Relaxed structures: Fe3Al4

The amount of Sn in Fe3Al4 was varied, by putting it in place of one Al atom (10-fold site) in cells of 42 and 21 atoms. In each cell the atoms and the lattice relaxed.

Fe3Al4 (C2/m), spin-polarized, relaxed in HISS (doubtful):
{"group": "C2/m", "cell": {"a": 10.328, "b": 7.661, "c": 7.782, "beta": 106.54}, "sites": [["Al", "4i", 0.0495, 0, 0.3476], ["Al", "4i", 0.2398, 0.5, 0.9309], ["Al", "8j", 0.1183, 0.2926, 0.1513], ["Al", "8j", 0.144, 0.3192, 0.5356], ["Fe", "2a", 0, 0, 0], ["Fe", "4i", 0.0136, 0.5, 0.7038], ["Fe", "4i", 0.215, 0, 0.6483], ["Fe", "8j", 0.1233, 0.209, 0.8367]]}

Fe3Al4 (C2/m), spin-polarized, relaxed in HSE06 (doubtful):
{"group": "C2/m", "cell": {"a": 10.327, "b": 7.595, "c": 7.762, "beta": 106.61}, "sites": [["Al", "4i", 0.0476, 0, 0.349], ["Al", "4i", 0.2407, 0.5, 0.9271], ["Al", "8j", 0.114, 0.2965, 0.151], ["Al", "8j", 0.1448, 0.3192, 0.5363], ["Fe", "2a", 0, 0, 0], ["Fe", "4i", 0.0176, 0.5, 0.7039], ["Fe", "4i", 0.2154, 0, 0.6488], ["Fe", "8j", 0.1268, 0.208, 0.8377]]}

Sn substituting for Al (10-fold site) in Fe3Al4 (C2/m), 4.17% Sn, spin-polarized, relaxed in PBEsol:
42
Lattice="0 -7.4678 0 -2.835 3.7339 -7.4002 10.0027 0 0.0069" pbc="T T T"
Fe 2.158 0 -7.392
Al -0.348 -3.734 -6.759
Al 4.633 0 -6.763
Al 2.947 -2.22 -6.272
Fe 5.478 -2.206 -6.295
Al -2.042 -1.454 -6.331
Fe 0.504 -1.488 -6.262
Al -2.042 1.454 -6.331
Fe 0.504 1.488 -6.262
Al 2.947 2.22 -6.272
Fe 5.478 2.206 -6.295
Fe 1.419 -3.734 -5.129
Fe 6.415 0 -5.133
Sn 6.86 -3.734 -4.818
Al 1.847 0 -4.811
Fe 4.139 -3.734 -4.718
Fe -0.824 0 -4.736
Al 4.701 -1.352 -4.061
Al 4.701 1.352 -4.061
Al -0.253 -5.11 -4.047
Al -0.253 -2.358 -4.047
Al 2.459 -5.09 -3.326
Al 2.459 -2.378 -3.326
Al 7.488 -1.321 -3.299
Al 7.488 1.321 -3.299
Fe 2.988 0 -2.654
Fe 8.01 -3.734 -2.603
Al 0.331 0 -2.594
Al 5.23 -3.734 -2.525
Fe 0.751 -3.734 -2.252
Fe 5.75 0 -2.272
Fe 1.663 -5.98 -1.137
Al 4.223 -5.98 -1.1
Fe 6.653 -5.218 -1.134
Al 9.221 -5.25 -1.109
Fe 6.653 -2.25 -1.134
Al 9.221 -2.218 -1.109
Fe 1.663 -1.488 -1.137
Al 4.223 -1.488 -1.1
Al 2.555 -3.734 -0.667
Al 7.507 0 -0.63
Fe 0.016 0 -0.061

Sn substituting for Al (10-fold site) in Fe3Al4 (C2/m), 8.33% Sn, spin-polarized, relaxed in PBEsol:
21
Lattice="4.9957 -3.751 -0.0033 4.9957 3.751 -0.0033 -2.174 0 7.4474" pbc="T T T"
Al 2.481 0 0.626
Fe 3.306 -2.211 1.102
Al 5.786 -1.471 1.083
Al 5.786 1.471 1.083
Fe 3.306 2.211 1.102
Fe 4.249 0 2.284
Sn -0.315 0 2.587
Fe 6.952 0 2.707
Al 2.56 -1.38 3.36
Al 2.56 1.38 3.36
Al 5.31 -1.328 4.135
Al 5.31 1.328 4.135
Fe 0.84 0 4.812
Al 8.073 0 4.885
Fe 3.564 0 5.159
Fe 4.478 -2.258 6.3
Al 2.046 -1.51 6.332
Al 2.046 1.51 6.332
Fe 4.478 2.258 6.3
Al 5.352 0 6.782
Fe 7.827 0 7.383

Sn substituting for Al (10-fold site) in Fe3Al4 (C2/m), 8.33% Sn, spin-polarized, relaxed in HISS (doubtful):
21
Lattice="5.1925 -3.8324 -0.0054 5.1925 3.8324 -0.0054 -2.2627 0 7.5355" pbc="T T T"
Al 2.536 0 0.482
Al 6.042 -1.515 1.072
Al 6.042 1.515 1.072
Fe 3.464 -2.216 1.18
Fe 3.464 2.216 1.18
Fe 4.339 0 2.242
Sn -0.25 0 2.615
Fe 7.31 0 2.665
Al 2.68 -1.409 3.535
Al 2.68 1.409 3.535
Al 5.527 -1.342 4.088
Al 5.527 1.342 4.088
Fe 0.8 0 4.933
Al 8.361 0 4.947
Fe 3.766 0 5.295
Fe 4.589 -2.234 6.288
Fe 4.589 2.234 6.288
Al 2.078 -1.58 6.409
Al 2.078 1.58 6.409
Al 5.599 0 6.963
Fe 8.122 0 7.485

Sn substituting for Al (10-fold site) in Fe3Al4 (C2/m), 8.33% Sn, spin-polarized, relaxed in HSE06 (doubtful):
21
Lattice="5.1701 -3.8357 0.0022 5.1701 3.8357 0.0022 -2.2417 0 7.5221" pbc="T T T"
Al 2.529 0 0.524
Al 5.99 -1.503 1.082
Al 5.99 1.503 1.082
Fe 3.441 -2.224 1.191
Fe 3.441 2.224 1.191
Fe 4.312 0 2.24
Sn -0.236 0 2.611
Fe 7.278 0 2.665
Al 2.667 -1.401 3.509
Al 2.667 1.401 3.509
Al 5.508 -1.347 4.095
Al 5.508 1.347 4.095
Fe 0.797 0 4.936
Al 8.332 0 4.94
Fe 3.771 0 5.294
Fe 4.599 -2.239 6.306
Fe 4.599 2.239 6.306
Al 2.094 -1.571 6.393
Al 2.094 1.571 6.393
Al 5.592 0 6.952
Fe 8.11 0 7.478
